Relaxed structures from a DFT study of the reaction Co(acac)2* → Co(acac)* + acac* on Al/Co-terminated CoAl(110) precovered with 5.0 CH3 per nm²

They can include metastable forms and reference structures, such as a clean host or a free molecule. Learned potentials proposed many of the starting structures, and made any amorphous part.

A slab (Al56C8Co56H24), relaxed in rev-vdW-DF2 with the first 56 atoms held:
144
Lattice="13.9062 0 0 -4.6354 11.472 0 0 0 25" pbc="T T F"
Al 0 0 6
Al 6.953 0 6
Co 4.635 0.819 6
Co 11.589 0.819 6
Al 2.318 1.639 6
Al 9.271 1.639 6
Co 0 2.458 6
Co 6.953 2.458 6
Al 4.635 3.278 6
Al 11.589 3.278 6
Co 2.318 4.097 6
Co 9.271 4.097 6
Al 0 4.917 6
Al 6.953 4.917 6
Co -2.318 5.736 6
Co 4.635 5.736 6
Al 2.318 6.555 6
Al 9.271 6.555 6
Co 0 7.375 6
Co 6.953 7.375 6
Al -2.318 8.194 6
Al 4.635 8.194 6
Co 2.318 9.014 6
Co 9.271 9.014 6
Al 0 9.833 6
Al 6.953 9.833 6
Co -2.318 10.653 6
Co 4.635 10.653 6
Al 3.477 0 8.007
Al 10.43 0 8.007
Co 1.159 0.819 8.007
Co 8.112 0.819 8.007
Al 5.794 1.639 8.007
Al 12.747 1.639 8.007
Co 3.477 2.458 8.007
Co 10.43 2.458 8.007
Al 1.159 3.278 8.007
Al 8.112 3.278 8.007
Co -1.159 4.097 8.007
Co 5.794 4.097 8.007
Al 3.477 4.917 8.007
Al 10.43 4.917 8.007
Co 1.159 5.736 8.007
Co 8.112 5.736 8.007
Al -1.159 6.555 8.007
Al 5.794 6.555 8.007
Co 3.477 7.375 8.007
Co 10.43 7.375 8.007
Al 1.159 8.194 8.007
Al 8.112 8.194 8.007
Co -1.159 9.014 8.007
Co 5.794 9.014 8.007
Al -3.477 9.833 8.007
Al 3.477 9.833 8.007
Co 1.159 10.653 8.007
Co 8.112 10.653 8.007
Co 4.634 0.814 9.99
Co 11.588 0.828 9.992
Al 2.321 1.655 10.023
Co -0.005 2.45 9.994
Co 6.958 2.442 9.997
Al 4.629 3.277 10.003
Al 11.589 3.286 10.001
Co 2.315 4.101 9.995
Co 9.253 4.108 10.001
Al -0.016 4.899 10.02
Al 6.932 4.905 10.041
Co -2.309 5.745 9.996
Co 4.629 5.75 10.005
Al 2.317 6.554 10.023
Al 9.268 6.556 10.048
Co -0.002 7.374 9.999
Co 6.943 7.377 9.993
Al -2.299 8.206 10.048
Al 4.644 8.204 10.047
Co 2.322 8.998 9.994
Co 9.292 9.005 9.997
Al 0 9.829 9.999
Al 6.963 9.839 9.995
Co -2.312 10.651 9.99
Co 4.64 10.668 9.991
Al 2.318 11.455 10.044
Al 9.269 11.459 10.019
Al 9.272 1.652 10.051
Co 1.142 0.844 11.932
Co 1.106 5.711 11.922
Al 10.416 0.069 12.021
Al 5.824 1.554 12.018
Co 3.546 2.501 12.015
Co 10.508 2.562 11.999
Co 5.727 3.994 11.991
Co -1.25 4.09 12.013
Al 3.439 4.966 12.044
Al 10.369 5.004 12.007
Co 8.026 5.672 12.045
Al 1.186 8.136 12.049
Al 8.172 8.127 11.998
Co -1.106 9.117 12
Co 5.903 9.057 11.983
Al 3.487 9.823 12.013
Co 1.064 10.591 11.993
Co 8.057 10.59 12.005
Al 3.427 0.086 12.05
Co 8.113 0.779 12.081
Al 12.772 1.587 12.055
Al 8.11 3.233 12.069
Al 1.146 3.279 12.085
Al -1.177 6.55 12.108
Al 5.806 6.575 12.074
Co 3.478 7.372 12.062
Co 10.497 7.442 12.052
Al -3.48 9.882 12.087
C 11.885 2.834 13.627
C 4.326 3.76 13.629
C 0.336 9.365 13.628
C 6.634 10.287 13.602
H 6.123 9.283 13.817
H -1.537 3.825 13.901
H 5.406 3.798 13.946
H 3.933 2.786 14.016
C 7.395 6.1 13.968
C 11.018 7.079 14.013
H -0.741 9.316 13.953
H 0.717 10.351 13.999
C 8.192 0.474 14.107
H 10.855 2.88 14.053
C 3.338 7.379 14.108
H 7.628 10.212 14.092
H 12.438 2.078 14.223
H 3.807 4.54 14.224
H 0.857 8.597 14.235
H 6.063 11.026 14.2
H 6.365 6.379 14.285
H -1.869 6.785 14.345
H 10.344 6.319 14.444
H 8.04 6.879 14.409
H 7.227 0.773 14.544
H 7.595 5.153 14.495
H 2.494 6.777 14.486
H -3.087 8.036 14.519
H 3.222 8.395 14.524
H 3.743 10.917 14.464
H 8.97 1.114 14.552
H 4.254 6.968 14.563
